Relaxed structures from a DFT study of interstitial H at the Si core of the Frank partial of vacancy type in SiC (P63mc)

They can include metastable forms and reference structures, such as a clean host or a free molecule. Learned potentials proposed many of the starting structures, and made any amorphous part.

The defect in the dipole's cell (C360HSi360, charge +1), relaxed in r2SCAN:
721
Lattice="15.9459 -19.0004 0.0069 16.0182 19.0004 0.1043 0 0 12.3107" pbc="T T T"
C 15.935 -9.074 0.031
Si 19.473 -8.435 0.05
C 21.253 -8.994 0.054
C 14.196 -6.488 0.051
C 19.483 -6.544 0.074
Si 15.981 -5.93 0.069
Si 21.236 -5.865 0.075
C 16.031 -4.06 0.106
C 21.259 -3.993 0.1
C 10.71 -3.706 0.067
Si 17.792 -3.439 0.111
Si 12.549 -3.336 0.104
C 17.872 -1.565 0.15
Si 21.321 -0.914 0.138
C 8.989 2.863 0.12
Si 21.245 3.992 0.142
C 10.689 5.603 0.117
Si 7.117 5.744 0.067
C 16.011 5.929 0.123
C 21.276 5.851 0.106
Si 12.458 6.371 0.119
Si 17.77 6.572 0.115
C 7.126 7.653 0.065
C 12.468 8.251 0.097
C 17.769 8.463 0.091
Si 10.66 8.675 0.087
Si 15.992 9.076 0.091
C 10.663 10.56 0.065
C 12.692 -1.511 0.187
Si 10.981 -0.87 0.236
Si 16.129 -0.935 0.161
C 16.125 0.93 0.193
Si 14.388 1.55 0.208
Si 19.521 1.555 0.215
C 14.294 3.409 0.163
C 19.491 3.423 0.154
Si 10.734 3.743 0.155
Si 16.031 4.056 0.153
C 11.044 0.918 0.295
C 21.253 0.912 0.286
Si 9.223 1.023 0.399
Si 6.356 0.231 1.222
C 4.492 -0.356 1.344
C 25.256 0.5 1.35
C 7.998 -3.315 1.406
C 2.627 -2.901 1.443
Si 4.458 -2.305 1.417
Si 0.792 0.325 1.423
C 16.782 -16.753 1.468
C 18.617 -14.2 1.519
C 13.232 -14.038 1.5
Si 15.032 -13.487 1.512
Si 20.406 -13.519 1.548
C 15.041 -11.57 1.542
C 9.73 -11.097 1.518
Si 13.286 -10.821 1.536
C 7.945 -8.384 1.5
Si 11.514 -8.145 1.538
C 6.165 -5.672 1.476
Si 7.97 -5.221 1.461
C 30.892 -0.307 1.536
Si 27.199 0.533 1.476
C 6.349 2.285 1.479
Si 2.665 2.878 1.468
C 20.401 -11.588 1.574
Si 18.607 -10.997 1.562
C 18.598 -9.095 1.582
C 13.265 -8.93 1.555
C 23.925 -8.748 1.602
Si 16.829 -8.457 1.577
Si 22.119 -8.306 1.597
C 16.845 -6.567 1.605
C 22.122 -6.43 1.612
C 11.52 -6.264 1.556
Si 18.608 -5.938 1.615
Si 13.339 -5.831 1.592
Si 23.869 -5.718 1.603
C 18.646 -4.064 1.644
C 13.398 -3.982 1.639
C 23.858 -3.87 1.602
Si 20.391 -3.406 1.644
Si 25.552 -3.154 1.6
Si 9.817 -3.01 1.61
C 29.111 -2.938 1.567
Si 23.979 -0.856 1.562
C 27.363 2.52 1.561
Si 29.19 3.028 1.574
Si 8.038 3.306 1.632
Si 23.875 3.808 1.569
C 8.029 5.217 1.619
C 23.931 5.649 1.588
Si 25.753 6.008 1.599
Si 9.776 6.093 1.647
Si 20.414 6.511 1.642
C 9.796 7.979 1.629
Si 7.981 8.37 1.606
C 15.125 8.42 1.634
C 20.418 8.392 1.621
Si 23.994 8.728 1.608
Si 13.331 8.935 1.632
Si 18.656 9.078 1.625
C 13.322 10.836 1.608
C 18.642 10.977 1.606
Si 11.514 11.283 1.603
Si 22.202 11.419 1.601
Si 16.859 11.632 1.604
C 11.498 13.202 1.591
C 16.841 13.555 1.583
Si 13.224 14.08 1.582
Si 18.64 14.174 1.576
Si 14.978 16.754 1.554
Si 15.181 -3.418 1.65
H 25.353 -1.665 1.655
C 15.278 -1.554 1.698
C 20.486 -1.543 1.685
Si 13.549 -0.916 1.724
Si 18.721 -0.936 1.694
Si 16.954 1.563 1.732
C 11.68 3.32 1.706
C 22.097 3.347 1.684
C 16.896 3.438 1.695
Si 13.41 3.988 1.697
Si 18.639 4.058 1.69
C 13.372 5.84 1.663
C 18.641 5.932 1.657
Si 15.126 6.534 1.658
C 9.95 -1.179 1.804
C 13.569 0.926 1.757
C 18.694 0.928 1.751
Si 11.828 1.505 1.808
Si 22.137 1.502 1.857
C 8.765 -0.069 2.046
C 7.282 -0.558 2.611
Si 7.18 -2.508 2.9
Si 3.567 0.306 2.916
Si 24.525 1.298 2.866
C 14.04 -16.693 3.004
Si 15.875 -16.097 3.013
C 15.913 -14.173 3.046
Si 12.382 -13.296 3.044
Si 8.847 -7.846 3.039
C 8.833 -5.947 3.018
Si 5.313 -4.945 3.007
C 5.345 -3.002 2.967
C 1.718 -0.325 2.953
C 28.057 -0.275 3.04
C 3.586 2.237 2.999
Si 5.404 2.908 3.026
Si 17.713 -13.556 3.062
C 17.717 -11.637 3.093
C 12.382 -11.384 3.07
Si 15.942 -10.969 3.087
Si 21.264 -10.886 3.122
Si 10.637 -10.566 3.06
C 15.936 -9.074 3.109
C 21.253 -8.995 3.13
C 10.6 -8.676 3.07
Si 14.178 -8.366 3.101
Si 19.473 -8.436 3.127
Si 24.798 -8.05 3.143
C 14.196 -6.488 3.128
C 19.483 -6.546 3.15
C 24.8 -6.173 3.142
Si 15.981 -5.93 3.147
Si 10.661 -5.57 3.095
C 10.71 -3.706 3.145
C 26.504 -3.37 3.143
Si 22.99 -3.32 3.147
Si 28.172 -2.34 3.103
C 23.141 -1.426 3.127
Si 29.967 0.356 3.072
C 24.687 3.104 3.096
Si 26.549 3.329 3.112
C 5.382 4.871 3.08
C 26.598 5.246 3.135
Si 7.117 5.744 3.144
Si 23.073 6.335 3.139
C 7.126 7.653 3.143
C 23.076 8.207 3.145
C 10.663 10.559 3.146
C 21.304 10.849 3.143
C 15.976 10.98 3.147
Si 14.177 11.546 3.144
Si 19.539 11.588 3.141
C 14.148 13.49 3.124
C 19.528 13.508 3.119
Si 15.932 14.186 3.118
C 15.903 16.116 3.096
Si 17.73 16.751 3.084
Si 21.235 -5.868 3.156
Si 26.535 -5.31 3.152
C 16.031 -4.06 3.183
C 21.257 -3.997 3.172
Si 17.792 -3.439 3.189
Si 12.549 -3.336 3.182
C 17.872 -1.565 3.23
Si 16.129 -0.935 3.24
Si 21.331 -0.914 3.241
C 8.989 2.863 3.198
C 14.295 3.409 3.241
C 19.494 3.422 3.232
Si 10.734 3.743 3.232
Si 21.249 3.989 3.223
Si 16.031 4.056 3.231
C 10.689 5.603 3.194
C 21.277 5.849 3.181
C 16.011 5.929 3.201
Si 12.458 6.371 3.197
Si 17.77 6.572 3.193
C 12.469 8.25 3.175
C 17.769 8.463 3.168
Si 10.66 8.674 3.166
Si 21.321 8.96 3.155
Si 15.993 9.076 3.169
C 12.692 -1.511 3.265
Si 10.98 -0.87 3.314
C 16.126 0.929 3.272
Si 14.388 1.55 3.286
Si 19.535 1.554 3.299
C 11.044 0.918 3.373
C 21.279 0.915 3.377
Si 9.223 1.023 3.476
Si 6.355 0.231 4.3
C 4.492 -0.356 4.422
C 25.27 0.46 4.431
C 16.782 -16.753 4.546
Si 7.97 -5.221 4.539
C 7.998 -3.315 4.483
C 2.627 -2.901 4.521
Si 4.457 -2.305 4.495
Si 0.792 0.325 4.502
Si 2.665 2.878 4.546
C 18.617 -14.2 4.597
C 13.232 -14.038 4.577
Si 15.032 -13.487 4.59
Si 20.406 -13.519 4.625
C 15.041 -11.57 4.62
C 9.73 -11.096 4.595
Si 18.607 -10.997 4.639
Si 13.285 -10.821 4.614
C 13.265 -8.93 4.632
C 7.945 -8.384 4.578
Si 11.514 -8.145 4.616
C 11.52 -6.264 4.634
C 6.165 -5.672 4.553
C 29.111 -2.937 4.647
Si 24.237 -1.102 4.629
C 30.892 -0.307 4.614
Si 27.199 0.532 4.562
C 6.348 2.285 4.557
C 27.365 2.521 4.639
Si 14.976 16.754 4.633
C 20.401 -11.588 4.652
C 18.599 -9.096 4.659
C 23.924 -8.749 4.681
Si 16.829 -8.458 4.655
Si 22.117 -8.309 4.675
C 16.845 -6.568 4.682
C 22.118 -6.438 4.69
Si 18.609 -5.939 4.693
Si 13.339 -5.831 4.669
Si 23.864 -5.717 4.684
C 18.647 -4.065 4.72
C 13.398 -3.983 4.716
C 23.843 -3.891 4.679
Si 15.181 -3.418 4.728
Si 20.394 -3.408 4.723
Si 9.817 -3.01 4.687
Si 25.496 -2.987 4.676
Si 29.19 3.028 4.652
Si 8.038 3.306 4.71
Si 23.871 3.812 4.662
C 8.029 5.217 4.696
C 23.931 5.652 4.667
C 13.372 5.839 4.741
C 18.642 5.931 4.735
Si 25.753 6.008 4.68
Si 9.776 6.093 4.725
Si 15.126 6.534 4.736
Si 20.415 6.51 4.719
C 9.796 7.979 4.707
Si 7.981 8.37 4.685
C 15.125 8.42 4.712
C 20.418 8.391 4.698
Si 23.994 8.728 4.685
Si 13.331 8.935 4.71
Si 18.656 9.078 4.702
C 13.322 10.836 4.687
C 18.642 10.976 4.684
Si 11.515 11.284 4.686
Si 22.202 11.419 4.679
Si 16.859 11.632 4.682
C 11.504 13.201 4.679
C 16.841 13.555 4.661
Si 13.224 14.082 4.662
Si 18.64 14.174 4.653
C 15.278 -1.554 4.776
C 20.486 -1.546 4.768
Si 13.549 -0.916 4.802
Si 18.724 -0.937 4.774
C 13.569 0.926 4.835
C 18.698 0.927 4.828
Si 16.957 1.562 4.809
C 11.68 3.32 4.783
C 16.897 3.438 4.773
C 22.091 3.36 4.767
Si 13.41 3.988 4.775
Si 18.64 4.057 4.768
C 9.95 -1.179 4.882
Si 11.828 1.505 4.886
Si 22.168 1.518 4.957
C 8.764 -0.069 5.124
C 7.282 -0.558 5.688
Si 24.48 1.281 5.916
C 5.345 -3.002 6.044
Si 7.18 -2.508 5.977
C 1.717 -0.324 6.031
Si 3.567 0.306 5.994
C 14.04 -16.692 6.081
Si 15.875 -16.097 6.09
C 15.913 -14.172 6.124
Si 17.713 -13.556 6.139
Si 12.383 -13.295 6.121
C 12.383 -11.383 6.148
Si 10.637 -10.565 6.138
C 10.6 -8.676 6.148
Si 8.847 -7.845 6.117
C 8.833 -5.947 6.096
Si 5.313 -4.945 6.084
C 28.062 -0.27 6.119
C 3.586 2.238 6.076
Si 5.404 2.908 6.104
C 17.717 -11.637 6.171
Si 15.942 -10.969 6.165
Si 21.264 -10.887 6.2
C 15.936 -9.074 6.186
C 21.252 -8.997 6.208
Si 14.178 -8.366 6.178
Si 19.472 -8.436 6.205
Si 24.799 -8.046 6.221
C 14.196 -6.488 6.206
C 19.481 -6.547 6.228
C 24.8 -6.171 6.219
Si 15.981 -5.931 6.224
Si 21.234 -5.869 6.233
Si 10.661 -5.57 6.173
Si 26.523 -5.275 6.218
C 10.71 -3.707 6.223
Si 22.989 -3.318 6.22
C 26.493 -3.341 6.208
Si 28.161 -2.334 6.18
C 23.158 -1.421 6.19
Si 29.965 0.357 6.151
C 24.697 3.097 6.172
Si 26.545 3.329 6.19
C 5.382 4.871 6.157
C 26.601 5.249 6.213
Si 7.117 5.744 6.222
Si 23.073 6.336 6.217
C 7.126 7.653 6.221
C 23.077 8.208 6.223
C 17.769 8.463 6.246
Si 10.66 8.675 6.244
Si 21.321 8.96 6.233
Si 15.992 9.077 6.246
C 10.663 10.559 6.224
C 21.304 10.849 6.22
C 15.976 10.98 6.225
Si 14.177 11.548 6.222
Si 19.539 11.588 6.218
C 14.149 13.492 6.203
C 19.528 13.508 6.197
Si 15.932 14.187 6.197
C 15.903 16.117 6.174
Si 17.729 16.751 6.162
C 16.031 -4.06 6.261
C 21.254 -4 6.252
Si 17.793 -3.439 6.267
Si 12.548 -3.336 6.26
C 17.872 -1.565 6.307
C 12.692 -1.511 6.342
Si 16.13 -0.936 6.317
Si 21.358 -0.912 6.309
C 16.127 0.929 6.348
C 8.989 2.863 6.275
C 14.295 3.409 6.318
C 19.493 3.422 6.311
Si 10.734 3.743 6.31
Si 21.246 3.994 6.302
Si 16.032 4.056 6.308
C 10.689 5.603 6.272
C 16.011 5.929 6.279
C 21.276 5.853 6.26
Si 12.458 6.371 6.275
Si 17.77 6.572 6.27
C 12.468 8.251 6.253
Si 10.98 -0.87 6.391
C 11.043 0.918 6.45
Si 14.389 1.55 6.363
Si 19.539 1.553 6.376
C 21.278 0.916 6.456
Si 9.223 1.023 6.554
Si 6.355 0.231 7.378
C 4.492 -0.356 7.499
C 25.26 0.461 7.502
C 16.782 -16.753 7.623
C 6.165 -5.672 7.631
Si 7.97 -5.221 7.617
C 7.998 -3.315 7.561
C 2.627 -2.901 7.599
Si 4.457 -2.305 7.572
Si 0.791 0.325 7.579
Si 27.189 0.534 7.635
C 6.348 2.285 7.634
Si 2.665 2.878 7.624
C 18.617 -14.2 7.675
C 13.233 -14.037 7.655
Si 15.032 -13.487 7.667
Si 20.406 -13.519 7.703
C 15.041 -11.569 7.698
C 20.401 -11.588 7.73
C 9.731 -11.096 7.673
Si 18.607 -10.997 7.717
Si 13.286 -10.821 7.691
C 18.598 -9.096 7.737
C 13.266 -8.929 7.71
Si 16.829 -8.457 7.733
C 7.945 -8.383 7.656
Si 11.514 -8.145 7.693
C 11.52 -6.264 7.712
Si 13.339 -5.831 7.747
C 29.109 -2.934 7.723
Si 24.232 -1.103 7.698
C 30.892 -0.306 7.692
C 27.365 2.522 7.717
Si 29.189 3.029 7.73
Si 23.876 3.808 7.732
C 23.932 5.651 7.743
C 11.497 13.212 7.748
C 16.842 13.555 7.738
Si 13.22 14.086 7.738
Si 18.64 14.174 7.731
Si 14.974 16.755 7.71
C 23.925 -8.748 7.758
Si 22.118 -8.309 7.752
C 16.845 -6.568 7.76
C 22.118 -6.438 7.767
Si 18.609 -5.939 7.77
Si 23.864 -5.714 7.759
C 18.647 -4.064 7.799
C 13.399 -3.983 7.794
C 23.844 -3.891 7.757
Si 15.182 -3.419 7.805
Si 20.394 -3.406 7.799
Si 9.817 -3.01 7.765
Si 25.498 -2.978 7.751
C 20.493 -1.544 7.839
Si 18.73 -0.937 7.849
Si 8.038 3.306 7.788
C 22.092 3.362 7.843
Si 18.64 4.057 7.845
C 8.029 5.217 7.774
C 13.372 5.84 7.818
C 18.641 5.932 7.813
Si 25.754 6.009 7.756
Si 9.776 6.093 7.802
Si 15.125 6.535 7.813
Si 20.414 6.512 7.797
C 9.796 7.978 7.785
Si 7.982 8.371 7.762
C 15.124 8.421 7.79
C 20.418 8.393 7.776
Si 23.994 8.729 7.763
Si 13.33 8.937 7.787
Si 18.655 9.079 7.78
C 13.32 10.839 7.764
C 18.642 10.977 7.761
Si 11.512 11.293 7.759
Si 22.202 11.419 7.757
Si 16.86 11.633 7.759
C 15.277 -1.554 7.853
Si 13.549 -0.916 7.879
C 13.568 0.926 7.912
C 18.698 0.927 7.904
Si 16.957 1.562 7.886
C 11.68 3.32 7.861
C 16.896 3.438 7.851
Si 13.41 3.988 7.852
C 9.95 -1.179 7.959
Si 11.828 1.505 7.963
Si 22.166 1.519 8.034
C 8.764 -0.068 8.201
C 7.282 -0.558 8.766
Si 24.477 1.283 8.981
C 5.345 -3.002 9.122
Si 7.18 -2.508 9.055
C 1.718 -0.324 9.108
Si 3.567 0.306 9.071
C 14.04 -16.691 9.159
Si 15.875 -16.097 9.168
C 15.913 -14.172 9.202
Si 17.713 -13.556 9.217
Si 12.383 -13.294 9.199
C 17.717 -11.636 9.249
C 12.383 -11.382 9.226
Si 15.942 -10.969 9.242
Si 10.638 -10.565 9.215
C 10.6 -8.675 9.226
Si 8.847 -7.845 9.195
C 8.833 -5.947 9.174
Si 5.313 -4.945 9.162
C 28.057 -0.269 9.196
Si 29.963 0.358 9.228
C 3.586 2.238 9.154
Si 5.404 2.908 9.182
C 24.698 3.098 9.248
C 5.382 4.871 9.235
Si 17.729 16.751 9.239
Si 21.264 -10.887 9.278
C 15.936 -9.074 9.264
C 21.252 -8.996 9.286
Si 14.178 -8.365 9.256
Si 19.472 -8.436 9.282
Si 24.798 -8.044 9.298
C 14.196 -6.488 9.283
C 19.481 -6.547 9.306
C 24.799 -6.168 9.298
Si 15.981 -5.93 9.302
Si 21.234 -5.868 9.308
Si 10.661 -5.57 9.25
Si 26.522 -5.273 9.29
C 16.031 -4.06 9.339
C 21.254 -4 9.329
C 10.71 -3.706 9.3
Si 17.793 -3.439 9.344
Si 12.549 -3.336 9.337
Si 22.988 -3.316 9.292
C 26.492 -3.339 9.289
Si 28.16 -2.332 9.257
C 23.157 -1.419 9.272
Si 26.545 3.33 9.265
C 26.601 5.25 9.29
C 10.689 5.603 9.35
Si 7.117 5.744 9.3
C 21.276 5.854 9.338
Si 23.073 6.337 9.292
Si 17.77 6.572 9.347
C 7.126 7.653 9.298
C 23.076 8.209 9.3
C 12.468 8.251 9.33
C 17.769 8.464 9.323
Si 10.659 8.676 9.32
Si 21.321 8.96 9.31
Si 15.992 9.077 9.324
C 10.662 10.56 9.298
C 21.304 10.849 9.298
C 15.975 10.981 9.302
Si 14.177 11.549 9.298
Si 19.539 11.588 9.296
C 14.149 13.492 9.278
C 19.528 13.508 9.274
Si 15.931 14.187 9.273
C 15.903 16.117 9.251
C 17.871 -1.566 9.381
C 12.692 -1.511 9.42
Si 16.129 -0.936 9.393
Si 21.357 -0.912 9.381
C 16.124 0.929 9.424
Si 14.388 1.55 9.44
C 8.989 2.863 9.353
C 14.294 3.409 9.396
C 19.492 3.423 9.388
Si 10.734 3.743 9.388
Si 21.246 3.996 9.376
Si 16.031 4.057 9.385
C 16.011 5.929 9.356
Si 12.458 6.372 9.352
Si 10.98 -0.87 9.469
C 11.044 0.918 9.528
C 21.276 0.916 9.533
Si 19.536 1.553 9.453
Si 9.223 1.023 9.632
Si 6.355 0.231 10.455
C 7.998 -3.315 10.639
Si 4.458 -2.305 10.65
C 4.492 -0.356 10.577
C 25.257 0.47 10.581
C 16.782 -16.753 10.701
C 13.233 -14.037 10.732
Si 15.032 -13.487 10.745
C 7.945 -8.384 10.734
C 6.165 -5.672 10.709
Si 7.97 -5.221 10.694
C 2.627 -2.901 10.676
Si 0.791 0.325 10.656
Si 27.189 0.537 10.71
C 6.349 2.285 10.712
Si 2.665 2.878 10.701
C 18.617 -14.2 10.752
Si 20.406 -13.519 10.781
C 15.042 -11.569 10.775
C 20.401 -11.587 10.808
C 9.731 -11.095 10.75
Si 18.607 -10.997 10.795
Si 13.286 -10.82 10.769
C 18.599 -9.096 10.815
C 13.266 -8.929 10.788
C 23.924 -8.748 10.835
Si 16.829 -8.457 10.811
Si 22.117 -8.308 10.83
Si 11.514 -8.145 10.771
C 16.845 -6.568 10.838
C 22.118 -6.436 10.845
C 11.52 -6.264 10.789
Si 18.609 -5.939 10.848
Si 13.339 -5.831 10.825
Si 23.862 -5.711 10.835
C 23.841 -3.883 10.838
Si 9.817 -3.01 10.843
Si 25.494 -2.979 10.825
C 29.11 -2.935 10.8
Si 24.239 -1.094 10.769
C 30.892 -0.306 10.769
C 27.366 2.523 10.794
Si 29.19 3.029 10.806
Si 23.875 3.814 10.803
C 23.932 5.655 10.819
Si 25.755 6.01 10.833
Si 7.981 8.37 10.839
Si 23.994 8.729 10.84
C 13.321 10.837 10.841
C 18.642 10.977 10.839
Si 11.514 11.287 10.832
Si 22.202 11.419 10.834
Si 16.859 11.633 10.837
C 11.502 13.205 10.817
C 16.842 13.555 10.816
Si 13.224 14.084 10.813
Si 18.64 14.174 10.809
Si 14.975 16.755 10.787
C 18.647 -4.065 10.877
C 13.398 -3.983 10.872
Si 15.181 -3.418 10.883
Si 20.394 -3.408 10.874
C 15.278 -1.554 10.931
C 20.483 -1.548 10.909
Si 18.721 -0.937 10.923
Si 8.038 3.306 10.865
C 11.68 3.32 10.939
C 16.895 3.438 10.928
C 22.092 3.363 10.919
Si 13.41 3.988 10.93
Si 18.638 4.058 10.921
C 8.029 5.217 10.852
C 13.372 5.84 10.896
C 18.641 5.932 10.89
Si 9.776 6.093 10.88
Si 15.126 6.535 10.891
Si 20.414 6.511 10.875
C 9.796 7.979 10.862
C 15.124 8.421 10.867
C 20.418 8.392 10.854
Si 13.331 8.936 10.864
Si 18.655 9.078 10.858
C 9.95 -1.179 11.037
Si 13.549 -0.916 10.957
C 13.569 0.926 10.99
C 18.69 0.927 10.978
Si 11.828 1.505 11.041
Si 16.952 1.563 10.962
Si 22.156 1.522 11.109
C 8.764 -0.068 11.279
C 7.282 -0.558 11.844
Si 24.472 1.309 12.048
Si 7.181 -2.508 12.133
Si 3.567 0.306 12.149
C 14.04 -16.692 12.236
Si 15.875 -16.097 12.245
Si 5.313 -4.945 12.24
C 5.345 -3.002 12.2
C 1.718 -0.325 12.186
C 3.586 2.238 12.232
C 15.913 -14.172 12.279
Si 17.713 -13.556 12.295
Si 12.384 -13.293 12.276
C 17.717 -11.637 12.327
C 12.384 -11.382 12.303
Si 15.942 -10.969 12.32
Si 10.638 -10.565 12.293
C 10.6 -8.675 12.304
Si 14.178 -8.366 12.334
Si 8.847 -7.846 12.273
C 8.833 -5.947 12.251
Si 10.661 -5.57 12.328
Si 28.171 -2.335 12.334
C 23.144 -1.409 12.346
C 28.057 -0.273 12.271
Si 29.967 0.357 12.304
Si 5.404 2.908 12.259
C 24.7 3.112 12.321
Si 26.548 3.334 12.34
C 5.382 4.871 12.313
C 15.903 16.116 12.329
Si 17.73 16.751 12.317
Si 21.264 -10.886 12.355
Si 24.797 -8.049 12.374
C 24.799 -6.171 12.373
Si 26.531 -5.305 12.357
C 26.497 -3.355 12.357
Si 22.991 -3.311 12.373
C 26.603 5.252 12.368
Si 23.073 6.336 12.37
C 23.076 8.207 12.378
Si 21.321 8.96 12.388
C 21.304 10.849 12.376
C 15.975 10.98 12.38
Si 14.177 11.547 12.376
Si 19.539 11.588 12.374
C 14.148 13.491 12.356
C 19.528 13.508 12.352
Si 15.932 14.186 12.351
